Relaxed structures from a DFT study of a vacancy of Mo beside a vacancy of S in free-standing monolayer 2H-MoS2

They can include metastable forms and reference structures, such as a clean host or a free molecule. Learned potentials proposed many of the starting structures, and made any amorphous part.

A slab (Mo35S71, charge +2, net moment 2 μB), relaxed in r2SCAN+rVV10:
106
Lattice="19.0338 0 0 -9.5169 16.4837 0 0 0 19" pbc="T T F"
S -6.3 12.777 7.941
S 6.297 12.777 7.938
S 9.516 12.81 7.925
S -7.863 15.488 7.898
S 7.855 15.484 7.894
S -4.741 15.56 7.947
S 4.738 15.56 7.946
S 3.159 1.835 7.956
S 6.341 1.848 7.973
S 9.516 1.841 7.979
S 12.69 1.848 7.974
S 15.872 1.835 7.955
S -1.62 4.584 7.952
S 1.617 4.584 7.952
S 4.769 4.585 7.99
S 7.932 4.583 7.989
S 11.1 4.583 7.99
S 14.263 4.585 7.991
S -3.184 7.324 7.984
S -0.002 7.312 7.981
S 3.181 7.324 7.982
S 6.348 7.321 7.986
S 9.516 7.319 7.986
S 12.683 7.322 7.988
S -4.754 10.057 7.976
S -1.587 10.062 7.975
S 1.583 10.062 7.974
S 4.751 10.057 7.974
S 7.928 10.057 7.967
S 11.104 10.057 7.968
S -3.159 12.808 7.962
S -0.002 12.813 7.969
S 3.156 12.809 7.961
S -1.582 15.57 7.967
S 1.579 15.57 7.967
S -0.001 1.536 8.493
Mo 6.346 0.009 9.517
Mo 9.516 0.002 9.528
Mo 12.685 0.009 9.517
Mo 4.747 2.745 9.537
Mo 7.929 2.748 9.54
Mo 11.102 2.748 9.54
Mo 14.285 2.745 9.537
Mo -1.604 2.819 9.489
Mo 1.601 2.82 9.489
Mo -0.001 5.458 9.524
Mo 3.181 5.499 9.549
Mo 6.348 5.497 9.55
Mo 9.516 5.494 9.549
Mo -1.591 8.233 9.536
Mo 1.588 8.233 9.535
Mo 4.76 8.238 9.542
Mo 7.932 8.241 9.541
Mo 11.099 8.241 9.542
Mo 14.271 8.238 9.544
Mo -3.172 10.984 9.53
Mo -0.001 10.982 9.529
Mo 3.169 10.984 9.529
Mo 6.343 10.975 9.523
Mo 9.515 10.995 9.511
Mo 12.688 10.975 9.525
Mo -7.889 13.728 9.459
Mo -4.748 13.729 9.51
Mo -1.586 13.734 9.524
Mo 1.583 13.734 9.523
Mo 4.745 13.728 9.508
Mo 7.886 13.727 9.458
Mo -6.345 16.461 9.497
Mo 6.342 16.461 9.495
Mo 12.683 5.497 9.551
Mo 15.85 5.499 9.55
S -7.985 15.611 10.929
S 7.985 15.611 10.925
S 9.515 12.866 11.021
S 3.096 1.833 11.06
S 6.336 1.826 11.089
S 9.515 1.827 11.094
S 12.696 1.826 11.089
S 15.936 1.832 11.06
S -1.572 4.563 11.095
S 1.57 4.564 11.095
S 4.762 4.575 11.099
S 7.932 4.575 11.105
S 11.099 4.574 11.106
S 14.269 4.575 11.1
S -3.175 7.331 11.103
S -0.001 7.305 11.083
S 3.173 7.332 11.102
S 6.349 7.331 11.104
S 9.515 7.329 11.103
S 12.682 7.331 11.105
S -4.76 10.077 11.092
S -1.586 10.069 11.089
S 1.584 10.069 11.088
S 4.758 10.076 11.09
S 7.938 10.085 11.085
S 11.093 10.085 11.086
S -6.343 12.827 11.061
S -3.171 12.821 11.082
S -0.001 12.819 11.082
S 3.169 12.821 11.08
S 6.34 12.827 11.06
S -4.76 15.566 11.061
S -1.59 15.568 11.08
S 1.588 15.568 11.08
S 4.758 15.565 11.061

A slab (Mo35S71, charge +2), relaxed in r2SCAN+rVV10:
106
Lattice="19.0338 0 0 -9.5169 16.4837 0 0 0 19" pbc="T T F"
S 3.124 1.866 7.833
S -7.823 15.503 7.843
S 6.36 1.841 7.898
S 9.535 1.839 7.945
S 1.578 4.606 7.885
S 4.774 4.605 7.901
S 7.946 4.588 7.927
S 6.354 7.343 7.931
S 9.518 7.329 7.944
S 3.178 7.353 7.921
S -4.751 10.054 7.934
S -1.581 10.06 7.942
S 1.587 10.074 7.946
S 11.089 10.069 7.934
S -6.316 12.781 7.894
S -3.146 12.802 7.914
S 0.012 12.818 7.946
S -4.682 15.551 7.874
S -1.563 15.57 7.927
S 12.721 1.847 7.988
S -1.614 4.545 7.978
S 11.112 4.581 7.959
S 14.272 4.567 7.997
S -3.182 7.317 7.959
S -0.01 7.309 7.953
S 12.685 7.32 7.954
S 4.757 10.082 7.953
S 7.926 10.083 7.952
S 3.175 12.828 7.966
S 6.306 12.81 7.984
S 9.493 12.847 7.958
S 1.604 15.575 7.963
S 4.812 15.581 8.024
S 15.933 1.816 8.068
S 7.974 15.538 8.094
Mo -6.343 16.452 9.332
Mo 4.741 2.75 9.425
Mo 1.594 2.827 9.408
Mo 6.35 0.017 9.465
Mo 9.515 0.006 9.501
Mo 12.681 0.016 9.536
S -0.003 1.222 9.491
Mo 7.926 2.754 9.48
Mo 11.104 2.754 9.521
Mo -0.001 5.455 9.501
Mo 3.185 5.511 9.459
Mo 6.351 5.504 9.474
Mo 9.515 5.499 9.501
Mo 12.68 5.504 9.529
Mo 15.846 5.511 9.543
Mo -1.592 8.237 9.508
Mo 1.589 8.237 9.495
Mo 4.76 8.242 9.495
Mo 7.932 8.246 9.501
Mo 11.099 8.246 9.502
Mo 14.271 8.242 9.509
Mo -3.169 10.985 9.49
Mo -0.002 10.983 9.501
Mo 3.166 10.985 9.513
Mo 6.341 10.974 9.524
Mo 9.516 10.999 9.502
Mo 12.691 10.974 9.48
Mo -7.872 13.726 9.464
Mo -4.743 13.727 9.451
Mo -1.586 13.737 9.486
Mo 1.583 13.737 9.516
Mo 7.87 13.726 9.537
Mo 14.289 2.75 9.576
Mo -1.598 2.828 9.591
Mo 4.74 13.727 9.551
Mo 6.34 16.452 9.667
S 3.097 1.816 10.932
S -7.977 15.54 10.905
S 6.31 1.847 11.013
S 1.611 4.544 11.023
S 4.759 4.566 11.004
S 7.919 4.581 11.043
S 0.007 7.309 11.05
S 3.179 7.316 11.044
S 6.346 7.319 11.049
S -6.309 12.811 11.019
S -3.178 12.828 11.036
S 9.538 12.848 11.045
S -4.816 15.582 10.976
S -1.607 15.576 11.038
S 9.496 1.839 11.057
S 12.671 1.841 11.103
S -1.58 4.605 11.117
S 11.085 4.587 11.075
S 14.257 4.605 11.101
S 9.513 7.329 11.06
S 12.677 7.343 11.072
S -3.181 7.352 11.082
S -4.76 10.082 11.05
S -1.59 10.074 11.057
S 1.578 10.06 11.061
S 4.748 10.054 11.07
S 7.942 10.069 11.069
S 11.105 10.083 11.052
S -0.015 12.818 11.057
S 3.143 12.803 11.088
S 6.313 12.782 11.108
S 1.56 15.571 11.074
S 4.68 15.552 11.126
S 15.907 1.866 11.167
S 7.822 15.507 11.156

A slab (Mo35S71, charge +2, net moment 2 μB), relaxed in r2SCAN+rVV10:
106
Lattice="19.0338 0 0 -9.5169 16.4837 0 0 0 19" pbc="T T F"
S 3.223 1.894 7.888
S -1.629 4.617 7.931
S 1.624 4.622 7.909
S -6.315 12.76 7.908
S 6.286 12.767 7.942
S 9.487 12.755 7.922
S -4.693 15.566 7.887
S 4.718 15.551 7.943
S 9.53 1.843 7.977
S 15.847 1.84 7.963
S 6.379 1.858 7.958
S 12.685 1.85 7.978
S 4.792 4.612 7.968
S 7.948 4.591 7.986
S 11.106 4.585 7.995
S 14.261 4.588 7.996
S -3.184 7.332 7.982
S -0.003 7.328 7.972
S 3.184 7.343 7.969
S 6.354 7.329 7.984
S 9.521 7.317 7.992
S 12.688 7.317 7.991
S -4.75 10.048 7.971
S 7.923 10.042 7.978
S 11.107 10.038 7.976
S -1.589 10.069 7.971
S 1.58 10.071 7.97
S 4.748 10.058 7.975
S -3.168 12.815 7.965
S -0.004 12.816 7.965
S 3.15 12.809 7.965
S 7.835 15.479 7.953
S -1.562 15.573 7.956
S 1.579 15.57 7.968
S -8.067 15.615 8.223
S -0.033 1.628 8.488
Mo 3.318 0.073 9.417
Mo 1.639 2.855 9.431
Mo 6.363 0.008 9.5
Mo 9.519 0.005 9.528
Mo 12.676 0.007 9.523
Mo 4.778 2.772 9.508
Mo 7.945 2.754 9.535
Mo 11.106 2.75 9.546
Mo 14.272 2.751 9.543
Mo -1.629 2.875 9.477
Mo 0.003 5.47 9.508
Mo 3.188 5.515 9.525
Mo 6.358 5.506 9.542
Mo -1.591 8.241 9.533
Mo 1.589 8.241 9.527
Mo 4.76 8.24 9.54
Mo 7.931 8.233 9.547
Mo 11.106 8.232 9.548
Mo 14.275 8.238 9.547
Mo -6.332 10.969 9.521
Mo -3.176 10.985 9.526
Mo -0.006 10.987 9.527
Mo 3.163 10.982 9.53
Mo 6.331 10.965 9.531
Mo 9.51 10.966 9.525
Mo 11.129 13.572 9.46
Mo -1.585 13.743 9.517
Mo 1.576 13.736 9.525
Mo 4.736 13.725 9.516
Mo 7.875 13.663 9.475
Mo -4.781 13.753 9.491
Mo 6.279 16.457 9.504
Mo -3.181 5.512 9.551
Mo 9.523 5.494 9.553
Mo 12.687 5.498 9.556
S -8.278 15.791 10.282
S 7.91 15.585 10.909
S 3.123 1.856 11.027
S -4.771 15.592 11.045
S 6.35 1.834 11.071
S 9.519 1.828 11.097
S 12.69 1.827 11.098
S 15.93 1.841 11.058
S -1.565 4.591 11.1
S 1.588 4.566 11.065
S 4.768 4.586 11.082
S 7.935 4.577 11.104
S 11.104 4.575 11.112
S 14.275 4.579 11.105
S -3.17 7.339 11.106
S 0.004 7.308 11.072
S 3.171 7.33 11.093
S 6.345 7.328 11.106
S 9.519 7.324 11.11
S 12.691 7.328 11.113
S -4.753 10.075 11.094
S -1.589 10.076 11.087
S 1.577 10.07 11.087
S 4.747 10.069 11.096
S 7.927 10.066 11.096
S 11.108 10.069 11.089
S -6.342 12.82 11.07
S -3.19 12.838 11.059
S -0.011 12.822 11.082
S 3.157 12.816 11.084
S 6.32 12.806 11.079
S 9.501 12.821 11.056
S -1.589 15.573 11.076
S 1.58 15.567 11.085
S 4.725 15.557 11.079

A slab (Mo35S71, charge +2, net moment 4 μB), relaxed in r2SCAN+rVV10:
106
Lattice="19.0338 0 0 -9.5169 16.4837 0 0 0 19" pbc="T T F"
S 3.19 1.837 7.939
S 15.842 1.838 7.938
S -1.615 4.555 7.948
S 1.613 4.555 7.948
S 7.935 10.076 7.948
S 11.099 10.077 7.95
S -6.294 12.788 7.92
S -3.153 12.807 7.941
S 0 12.812 7.946
S 3.152 12.808 7.94
S 6.294 12.789 7.918
S 9.516 12.849 7.935
S -7.847 15.511 7.933
S 7.842 15.511 7.93
S -4.713 15.558 7.923
S -1.573 15.569 7.944
S 1.572 15.569 7.944
S 4.711 15.559 7.921
S 6.358 1.849 7.955
S 9.516 1.843 7.959
S 12.675 1.849 7.955
S 4.774 4.59 7.971
S 7.936 4.591 7.968
S 11.098 4.591 7.969
S 14.259 4.59 7.971
S -3.182 7.321 7.962
S -0.001 7.303 7.963
S 3.181 7.32 7.961
S 6.352 7.33 7.963
S 9.517 7.334 7.966
S 12.68 7.331 7.965
S -4.754 10.06 7.953
S -1.585 10.059 7.951
S 1.583 10.059 7.95
S 4.753 10.06 7.951
S 0 1.428 8.698
Mo 6.363 0.006 9.5
Mo 9.516 0.002 9.509
Mo 12.67 0.006 9.499
Mo 1.634 2.78 9.492
Mo 4.773 2.752 9.52
Mo 7.938 2.756 9.52
Mo 11.095 2.756 9.52
Mo 14.259 2.752 9.52
Mo 17.399 2.778 9.491
Mo 0 5.455 9.507
Mo 3.181 5.501 9.528
Mo 6.351 5.505 9.526
Mo 9.516 5.504 9.525
Mo 12.682 5.505 9.527
Mo 15.852 5.5 9.529
Mo -1.588 8.231 9.512
Mo 1.587 8.231 9.511
Mo 4.763 8.24 9.517
Mo 14.27 8.24 9.519
Mo 7.934 8.256 9.518
Mo 11.099 8.256 9.519
Mo -6.341 10.984 9.503
Mo -3.167 10.983 9.506
Mo 0 10.979 9.505
Mo 3.167 10.983 9.505
Mo 6.34 10.984 9.501
Mo 9.516 11.012 9.499
Mo -7.857 13.729 9.467
Mo -4.737 13.728 9.492
Mo -1.579 13.734 9.502
Mo 1.579 13.734 9.501
Mo 4.737 13.728 9.49
Mo 7.856 13.728 9.469
Mo -6.282 16.477 9.48
Mo 6.281 16.478 9.478
S -7.923 15.593 10.926
S 7.929 15.595 10.919
S 9.517 12.888 11.019
S 3.148 1.826 11.054
S 6.354 1.83 11.068
S 9.516 1.831 11.073
S 12.678 1.83 11.068
S 15.886 1.826 11.054
S -1.579 4.554 11.071
S 1.578 4.555 11.072
S 4.769 4.584 11.077
S 7.936 4.586 11.082
S 11.097 4.585 11.082
S 14.263 4.584 11.078
S -3.175 7.332 11.075
S 0 7.304 11.057
S 3.175 7.332 11.074
S 6.351 7.34 11.079
S 9.516 7.341 11.078
S 12.681 7.34 11.08
S -4.757 10.079 11.066
S -1.583 10.067 11.065
S 1.583 10.067 11.064
S 4.756 10.079 11.065
S 7.937 10.096 11.064
S 11.095 10.097 11.065
S -6.319 12.821 11.056
S -3.162 12.816 11.059
S 0 12.814 11.06
S 3.162 12.816 11.058
S 6.317 12.819 11.054
S -4.732 15.559 11.054
S -1.581 15.564 11.061
S 1.581 15.564 11.061
S 4.733 15.559 11.053

A slab (Mo35S71), relaxed in r2SCAN+rVV10:
106
Lattice="19.0338 0 0 -9.5169 16.4837 0 0 0 19" pbc="T T F"
S 6.33 1.844 7.948
S 9.518 1.841 7.949
S 12.706 1.844 7.949
S -1.579 4.55 7.924
S 1.58 4.551 7.923
S 4.758 4.584 7.946
S 7.931 4.587 7.945
S 11.103 4.587 7.945
S 14.277 4.583 7.947
S -3.172 7.321 7.94
S 0 7.3 7.949
S 3.172 7.322 7.94
S 6.349 7.335 7.944
S 9.517 7.339 7.943
S 12.685 7.334 7.943
S -4.747 10.064 7.94
S -1.58 10.059 7.941
S 1.581 10.059 7.942
S 4.747 10.064 7.942
S 7.937 10.097 7.943
S 11.096 10.097 7.942
S -6.3 12.801 7.942
S -3.149 12.809 7.938
S 0 12.811 7.943
S 3.15 12.809 7.94
S 6.298 12.8 7.946
S -7.826 15.53 7.93
S 7.829 15.528 7.938
S -4.717 15.564 7.944
S -1.575 15.568 7.942
S 1.576 15.568 7.943
S 4.719 15.564 7.948
S 3.099 1.829 7.962
S 15.937 1.826 7.967
S 9.516 12.903 7.965
Mo 6.366 0.005 9.5
Mo 9.517 0.003 9.501
Mo 12.668 0.004 9.502
S 0.002 1.108 9.495
Mo -1.521 2.807 9.501
Mo 1.524 2.807 9.499
Mo 4.734 2.758 9.499
Mo 7.925 2.757 9.501
Mo 11.11 2.757 9.501
Mo 14.301 2.758 9.502
Mo -3.171 5.496 9.5
Mo 0.001 5.451 9.5
Mo 3.171 5.497 9.499
Mo 6.346 5.503 9.499
Mo 9.517 5.506 9.5
Mo 12.689 5.503 9.5
Mo -4.754 8.238 9.498
Mo -1.586 8.228 9.499
Mo 1.587 8.228 9.499
Mo 4.754 8.238 9.499
Mo 7.934 8.259 9.498
Mo 11.1 8.259 9.498
Mo -6.33 10.978 9.496
Mo -3.16 10.979 9.498
Mo 0 10.976 9.499
Mo 3.16 10.979 9.5
Mo 6.33 10.977 9.499
Mo 9.517 11.031 9.496
Mo -4.722 13.723 9.497
Mo -1.577 13.731 9.5
Mo 1.577 13.731 9.501
Mo 4.722 13.723 9.501
Mo -7.849 13.777 9.495
Mo 7.849 13.775 9.496
Mo -6.315 16.46 9.496
Mo 6.315 16.458 9.504
S 3.097 1.827 11.035
S 15.938 1.828 11.038
S 0 7.301 11.049
S -6.301 12.801 11.05
S 9.517 12.904 11.026
S 6.328 1.844 11.053
S 9.517 1.841 11.054
S 12.705 1.844 11.054
S -1.578 4.553 11.077
S 1.58 4.553 11.076
S 4.757 4.584 11.053
S 7.931 4.588 11.055
S 11.103 4.588 11.056
S 14.277 4.585 11.054
S -3.172 7.323 11.058
S 3.172 7.322 11.058
S 6.349 7.336 11.054
S 9.517 7.341 11.054
S 12.685 7.337 11.054
S -4.748 10.065 11.055
S -1.581 10.059 11.056
S 1.58 10.058 11.057
S 4.747 10.064 11.056
S 7.938 10.098 11.052
S 11.096 10.098 11.051
S -3.151 12.808 11.059
S -0.001 12.81 11.057
S 3.15 12.807 11.061
S 6.301 12.8 11.053
S -7.838 15.531 11.052
S 7.829 15.528 11.064
S -4.721 15.563 11.052
S -1.576 15.567 11.058
S 1.575 15.567 11.059
S 4.717 15.562 11.056

A slab (Mo35S71, net moment 2 μB), relaxed in r2SCAN+rVV10:
106
Lattice="19.0338 0 0 -9.5169 16.4837 0 0 0 19" pbc="T T F"
S 3.156 1.846 7.873
S 6.359 1.84 7.924
S 9.528 1.838 7.95
S 1.582 4.568 7.918
S 4.77 4.599 7.926
S 7.941 4.59 7.939
S 3.174 7.335 7.934
S 6.351 7.343 7.944
S 9.516 7.339 7.949
S -4.746 10.057 7.937
S -1.577 10.055 7.944
S 1.585 10.063 7.949
S 11.091 10.089 7.941
S -6.303 12.796 7.913
S -3.141 12.801 7.925
S 0.009 12.81 7.947
S -7.793 15.522 7.865
S -4.681 15.55 7.899
S -1.563 15.564 7.935
S 12.703 1.842 7.975
S 15.9 1.809 8.017
S -1.601 4.528 7.977
S 11.106 4.585 7.956
S 14.273 4.574 7.981
S -3.173 7.313 7.952
S -0.004 7.303 7.954
S 12.685 7.328 7.953
S 4.751 10.073 7.956
S 7.929 10.098 7.955
S 3.161 12.816 7.961
S 6.297 12.808 7.974
S 9.503 12.888 7.967
S 1.588 15.567 7.956
S 4.759 15.57 7.994
S 7.923 15.545 8.066
Mo 1.614 2.763 9.447
Mo -6.3 16.469 9.398
Mo 6.367 0.003 9.481
Mo 9.516 0.001 9.504
Mo 12.666 0.003 9.526
S 0 1.173 9.486
Mo 4.756 2.752 9.461
Mo 7.931 2.756 9.493
Mo 11.102 2.756 9.516
Mo 14.277 2.752 9.548
Mo -3.18 5.504 9.528
Mo 0 5.462 9.504
Mo 3.179 5.505 9.481
Mo 6.351 5.504 9.49
Mo 9.517 5.505 9.504
Mo 12.682 5.504 9.518
Mo -4.756 8.239 9.505
Mo -1.587 8.229 9.507
Mo 1.586 8.229 9.501
Mo 4.755 8.24 9.503
Mo 7.933 8.258 9.505
Mo 11.1 8.258 9.502
Mo -6.332 10.979 9.485
Mo -3.161 10.979 9.494
Mo 0 10.977 9.504
Mo 3.161 10.979 9.514
Mo 6.332 10.98 9.521
Mo 9.517 11.023 9.502
Mo -4.725 13.724 9.469
Mo -1.577 13.731 9.494
Mo 1.577 13.731 9.513
Mo 4.725 13.724 9.537
Mo -7.851 13.758 9.479
Mo 7.851 13.757 9.523
Mo 17.42 2.763 9.563
Mo 6.298 16.469 9.608
S -7.928 15.547 10.936
S 3.133 1.808 10.991
S 6.33 1.841 11.034
S 1.599 4.529 11.033
S 4.76 4.574 11.028
S -6.299 12.808 11.031
S -3.162 12.816 11.046
S 9.53 12.889 11.035
S -4.761 15.57 11.012
S 9.505 1.838 11.059
S 12.674 1.84 11.084
S 15.877 1.845 11.135
S -1.582 4.57 11.092
S 7.927 4.585 11.052
S 11.092 4.59 11.069
S 14.263 4.599 11.083
S -3.175 7.336 11.074
S 0.004 7.303 11.055
S 3.173 7.313 11.056
S 6.348 7.329 11.055
S 9.517 7.34 11.059
S 12.682 7.343 11.064
S -4.752 10.074 11.051
S -1.586 10.064 11.059
S 1.577 10.055 11.063
S 4.746 10.058 11.07
S 7.943 10.09 11.065
S 11.104 10.098 11.051
S -0.009 12.81 11.061
S 3.141 12.802 11.082
S 6.304 12.797 11.092
S 7.796 15.524 11.135
S -1.589 15.567 11.052
S 1.562 15.564 11.073
S 4.681 15.55 11.108

A slab (Mo35S71, net moment 4 μB), relaxed in r2SCAN+rVV10:
106
Lattice="19.0338 0 0 -9.5169 16.4837 0 0 0 19" pbc="T T F"
S 6.325 1.826 7.928
S 9.517 1.828 7.921
S 12.708 1.826 7.929
S -1.566 4.581 7.922
S 1.565 4.581 7.922
S 4.751 4.57 7.919
S 7.928 4.572 7.912
S 11.105 4.572 7.912
S 14.282 4.57 7.92
S -3.171 7.336 7.912
S -0.001 7.325 7.928
S 3.17 7.336 7.912
S 6.344 7.327 7.91
S 9.516 7.325 7.91
S 12.689 7.326 7.91
S -4.757 10.079 7.918
S -1.585 10.077 7.921
S 1.584 10.077 7.921
S 4.756 10.079 7.918
S 7.933 10.08 7.922
S 11.1 10.08 7.922
S -6.345 12.828 7.94
S -3.172 12.824 7.929
S 0 12.825 7.927
S 3.171 12.825 7.929
S 6.344 12.828 7.94
S -1.593 15.571 7.932
S 1.592 15.571 7.932
S 3.085 1.821 7.971
S 15.948 1.821 7.971
S 9.516 12.848 7.963
S -4.772 15.565 7.951
S 4.771 15.566 7.951
S -7.99 15.611 8.059
S 7.989 15.61 8.06
Mo 6.34 0.004 9.494
Mo 9.517 0.002 9.483
Mo 12.693 0.004 9.494
Mo 4.741 2.745 9.483
Mo 7.925 2.746 9.474
Mo 11.108 2.746 9.474
Mo 14.292 2.745 9.484
Mo -1.586 2.836 9.538
Mo 1.585 2.836 9.537
Mo -3.176 5.51 9.468
Mo -0.001 5.496 9.493
Mo 3.175 5.51 9.468
Mo 6.342 5.493 9.465
Mo 9.516 5.492 9.465
Mo 12.691 5.493 9.466
Mo -4.759 8.243 9.469
Mo -1.588 8.246 9.477
Mo 1.588 8.246 9.477
Mo 4.758 8.243 9.469
Mo 7.93 8.239 9.468
Mo 11.103 8.239 9.468
Mo -6.339 10.98 9.482
Mo -3.17 10.988 9.479
Mo 0 10.991 9.48
Mo 3.169 10.988 9.479
Mo 6.339 10.98 9.482
Mo 9.517 10.987 9.488
Mo -7.912 13.714 9.529
Mo -4.751 13.73 9.497
Mo -1.585 13.737 9.485
Mo 1.585 13.737 9.486
Mo 4.751 13.73 9.497
Mo 7.912 13.714 9.529
Mo -6.352 16.451 9.523
Mo 6.352 16.451 9.524
S 0 1.612 10.606
S 6.336 1.843 11.039
S 9.516 1.838 11.031
S 12.697 1.843 11.04
S 4.759 4.584 11.025
S 7.93 4.581 11.022
S 11.103 4.581 11.022
S 14.274 4.584 11.025
S -3.18 7.335 11.03
S 0 7.339 11.036
S 3.179 7.335 11.03
S 6.345 7.322 11.022
S 9.516 7.321 11.021
S 12.688 7.323 11.022
S -4.754 10.065 11.033
S -1.586 10.074 11.035
S 1.585 10.074 11.035
S 4.753 10.065 11.033
S 7.927 10.06 11.034
S 11.106 10.06 11.034
S -3.162 12.812 11.044
S 0 12.819 11.04
S 3.161 12.812 11.044
S -1.583 15.57 11.042
S 1.582 15.57 11.042
S 3.152 1.821 11.064
S 15.882 1.822 11.065
S -1.613 4.608 11.07
S 1.613 4.608 11.069
S -6.317 12.79 11.061
S 6.316 12.79 11.062
S 9.517 12.802 11.068
S -7.904 15.503 11.089
S 7.904 15.503 11.09
S -4.747 15.554 11.062
S 4.746 15.554 11.063

A slab (Mo35S71, charge +1, net moment 1 μB), relaxed in r2SCAN+rVV10:
106
Lattice="19.0338 0 0 -9.5169 16.4837 0 0 0 19" pbc="T T F"
S 6.328 1.844 7.947
S 9.518 1.84 7.948
S -1.586 4.57 7.921
S 1.584 4.572 7.917
S 4.759 4.587 7.944
S 7.932 4.582 7.945
S 11.103 4.582 7.947
S 14.275 4.585 7.95
S -3.175 7.33 7.943
S -0.001 7.312 7.95
S 3.175 7.332 7.94
S 6.348 7.329 7.944
S 9.517 7.328 7.946
S 12.686 7.328 7.946
S -4.751 10.065 7.944
S -1.582 10.068 7.944
S 1.582 10.069 7.944
S 4.751 10.067 7.944
S 7.935 10.078 7.945
S 11.098 10.078 7.945
S -6.302 12.794 7.935
S -3.156 12.815 7.941
S 0 12.82 7.945
S 3.157 12.816 7.943
S 6.301 12.795 7.939
S -4.739 15.563 7.938
S -1.582 15.574 7.944
S 1.584 15.574 7.946
S 4.743 15.565 7.945
S 3.099 1.836 7.958
S 12.708 1.844 7.952
S 15.936 1.834 7.969
S 9.516 12.859 7.963
S -7.882 15.518 7.968
S 7.89 15.52 7.982
Mo 6.349 0.006 9.5
Mo 9.517 0.006 9.503
Mo 12.685 0.006 9.504
S 0 1.16 9.492
Mo -1.533 2.839 9.503
Mo 1.533 2.839 9.495
Mo 4.732 2.761 9.497
Mo 7.924 2.753 9.501
Mo 11.109 2.754 9.504
Mo 14.302 2.761 9.505
Mo -3.175 5.505 9.503
Mo 0 5.462 9.5
Mo 3.175 5.505 9.498
Mo 6.345 5.499 9.5
Mo 9.517 5.498 9.503
Mo 12.688 5.5 9.504
Mo -4.758 8.24 9.503
Mo -1.588 8.238 9.502
Mo 1.588 8.238 9.5
Mo 4.758 8.24 9.501
Mo 7.932 8.246 9.502
Mo 11.101 8.246 9.503
Mo -6.338 10.975 9.501
Mo -3.165 10.984 9.501
Mo 0 10.986 9.502
Mo 3.165 10.984 9.502
Mo 6.337 10.974 9.502
Mo 9.517 11.003 9.501
Mo -7.854 13.727 9.499
Mo -4.738 13.727 9.499
Mo -1.582 13.739 9.502
Mo 1.581 13.739 9.503
Mo 4.738 13.727 9.504
Mo 7.854 13.727 9.502
Mo -6.325 16.47 9.493
Mo 6.325 16.469 9.507
S 3.095 1.835 11.032
S 15.938 1.837 11.042
S 9.517 12.86 11.038
S -7.895 15.524 11.013
S 7.885 15.52 11.029
S 6.325 1.844 11.052
S 9.516 1.84 11.058
S 12.707 1.844 11.057
S -1.583 4.572 11.083
S 1.585 4.569 11.079
S 4.757 4.585 11.053
S 7.93 4.582 11.058
S 11.102 4.583 11.06
S 14.275 4.587 11.059
S -3.174 7.331 11.062
S 0.001 7.311 11.051
S 3.174 7.33 11.059
S 6.347 7.328 11.058
S 9.516 7.329 11.059
S 12.685 7.33 11.061
S -4.751 10.067 11.059
S -1.583 10.068 11.059
S 1.582 10.068 11.059
S 4.75 10.065 11.059
S 7.935 10.078 11.059
S 11.098 10.079 11.059
S -6.303 12.796 11.063
S -3.158 12.816 11.06
S -0.001 12.82 11.059
S 3.156 12.815 11.062
S 6.303 12.795 11.067
S -4.745 15.566 11.058
S -1.585 15.574 11.059
S 1.582 15.573 11.061
S 4.74 15.564 11.064

A slab (Mo35S71, charge +1, net moment 3 μB), relaxed in r2SCAN+rVV10:
106
Lattice="19.0338 0 0 -9.5169 16.4837 0 0 0 19" pbc="T T F"
S 6.341 1.827 7.93
S 9.516 1.827 7.924
S 12.692 1.827 7.93
S -1.573 4.554 7.927
S 1.572 4.554 7.927
S 4.763 4.575 7.921
S 7.933 4.576 7.916
S 11.1 4.576 7.915
S 14.27 4.575 7.92
S -3.173 7.324 7.918
S 0 7.301 7.935
S 3.172 7.324 7.918
S 6.349 7.331 7.917
S 9.517 7.332 7.918
S 12.684 7.331 7.917
S -4.756 10.071 7.928
S -1.584 10.062 7.929
S 1.583 10.062 7.929
S 4.755 10.071 7.927
S 7.939 10.089 7.932
S 11.094 10.089 7.932
S -6.326 12.819 7.947
S -3.164 12.814 7.935
S 0 12.813 7.934
S 3.163 12.814 7.935
S 6.325 12.819 7.946
S -1.585 15.564 7.935
S 1.584 15.564 7.935
S 4.747 15.561 7.95
S 3.123 1.821 7.955
S 15.91 1.822 7.954
S 9.517 12.881 7.988
S -7.938 15.584 8.049
S -4.748 15.561 7.95
S 7.937 15.584 8.048
Mo 6.355 0.002 9.498
Mo 9.517 -0.001 9.488
Mo 12.679 0.002 9.498
Mo 4.758 2.749 9.484
Mo 7.931 2.748 9.479
Mo 11.102 2.748 9.479
Mo 14.275 2.749 9.483
Mo -1.614 2.794 9.525
Mo 1.614 2.794 9.525
Mo 0 5.461 9.495
Mo 3.18 5.495 9.472
Mo 6.349 5.497 9.471
Mo 9.517 5.496 9.471
Mo 12.684 5.497 9.471
Mo 15.853 5.495 9.471
Mo -1.588 8.227 9.483
Mo 1.587 8.227 9.483
Mo 4.759 8.235 9.477
Mo 7.933 8.246 9.477
Mo 11.1 8.246 9.477
Mo 14.274 8.235 9.477
Mo -3.167 10.979 9.488
Mo 0 10.977 9.488
Mo 3.166 10.979 9.487
Mo 6.339 10.976 9.491
Mo 9.517 11.005 9.501
Mo 12.694 10.976 9.492
Mo -7.866 13.735 9.538
Mo -4.739 13.724 9.504
Mo -1.582 13.73 9.492
Mo 1.581 13.73 9.492
Mo 4.739 13.724 9.503
Mo 7.865 13.735 9.538
Mo -6.316 16.469 9.521
Mo 6.315 16.469 9.521
S 0 1.522 10.501
S 6.348 1.844 11.044
S 9.517 1.838 11.038
S 12.685 1.844 11.043
S 4.769 4.585 11.03
S 7.934 4.584 11.03
S 11.099 4.583 11.03
S 14.264 4.585 11.03
S -3.18 7.318 11.037
S 0 7.308 11.039
S 3.179 7.318 11.037
S 6.349 7.324 11.031
S 9.517 7.325 11.031
S 12.684 7.323 11.031
S -4.751 10.055 11.042
S -1.584 10.057 11.043
S 1.583 10.057 11.043
S 4.751 10.056 11.041
S 7.931 10.068 11.046
S 11.102 10.068 11.046
S 0 12.809 11.048
S -1.577 15.565 11.05
S 1.576 15.565 11.05
S 3.177 1.827 11.068
S 15.856 1.827 11.067
S -1.616 4.569 11.063
S 1.615 4.569 11.063
S -6.295 12.78 11.071
S -3.154 12.804 11.053
S 3.153 12.804 11.053
S 6.295 12.78 11.071
S 9.516 12.838 11.07
S -7.861 15.495 11.085
S 7.86 15.496 11.084
S -4.727 15.555 11.069
S 4.726 15.555 11.068
